Relaxed structures: P42/mnm IrO2(100) on P63/mmc MoTe2(0001)

4 cells of IrO2(100) on 5 of MoTe2(0001), with [001] along [1-100]; the film is strained by −0.9% and −2.8% in the plane and +2.3% along its normal. The learned potential PET-MAD placed the film on the substrate, for up to three pairs of terminations. DFT then relaxed up to 6 Å on each side of the interface, with the rest of the substrate held and the rest of the film rigid, and the same atoms of each slab alone.

The strained slab of P42/mnm IrO2(100) alone (24 Ir and 48 O atoms), relaxed in r2SCAN+rVV10:
72
Lattice="0 6.1415 0 -8.8645 -3.0708 0 0 0 26.88" pbc="T T F"
O -6.84 0.455 6.764
O -2.408 0.455 6.764
O -6.84 3.525 6.764
O -2.408 3.526 6.764
Ir -6.132 -1.082 7.688
Ir -6.132 1.988 7.688
Ir -1.699 1.989 7.688
Ir -1.7 5.06 7.688
O -5.135 0.454 8.492
O -0.702 0.455 8.492
O -5.135 3.525 8.492
O -0.702 3.526 8.492
O -7.315 -1.078 9.226
O -7.315 1.993 9.226
O -2.883 1.994 9.226
O -2.883 5.064 9.226
Ir -8.318 -2.614 9.981
Ir -8.318 0.456 9.981
Ir -3.885 0.458 9.981
Ir -3.886 3.528 9.982
O -4.804 -1.078 10.835
O -4.804 1.992 10.835
O -0.371 1.991 10.835
O -0.371 5.062 10.835
O -7.011 0.457 11.453
O -2.579 0.457 11.453
O -7.012 3.528 11.453
O -2.579 3.528 11.453
Ir -6.102 -1.078 12.295
Ir -6.102 1.993 12.295
Ir -1.67 1.993 12.295
Ir -1.67 5.063 12.295
O -5.205 0.458 13.154
O -0.773 0.458 13.154
O -5.205 3.529 13.154
O -0.773 3.529 13.154
O -7.42 -1.077 13.73
O -7.42 1.994 13.73
O -2.988 1.994 13.73
O -2.988 5.064 13.73
Ir -8.316 -2.609 14.586
Ir -8.316 0.462 14.586
Ir -3.884 0.462 14.586
Ir -3.884 3.533 14.586
O -4.781 -1.074 15.448
O -4.781 1.997 15.448
O -0.349 1.997 15.448
O -0.349 5.067 15.448
O -6.999 0.462 16.023
O -2.567 0.462 16.023
O -6.999 3.532 16.023
O -2.567 3.532 16.023
Ir -6.095 -1.073 16.891
Ir -6.095 1.997 16.891
Ir -1.663 1.998 16.891
Ir -1.663 5.068 16.891
O -5.159 0.462 17.724
O -0.727 0.463 17.724
O -5.159 3.533 17.724
O -0.727 3.533 17.724
O -7.406 -1.074 18.329
O -7.406 1.997 18.329
O -2.974 1.997 18.329
O -2.974 5.068 18.329
Ir -8.35 -2.609 19.193
Ir -8.35 0.462 19.193
Ir -3.918 0.462 19.193
Ir -3.918 3.533 19.193
O -4.445 -1.073 20.231
O -4.445 1.997 20.231
O -0.013 1.997 20.231
O -0.013 5.068 20.231
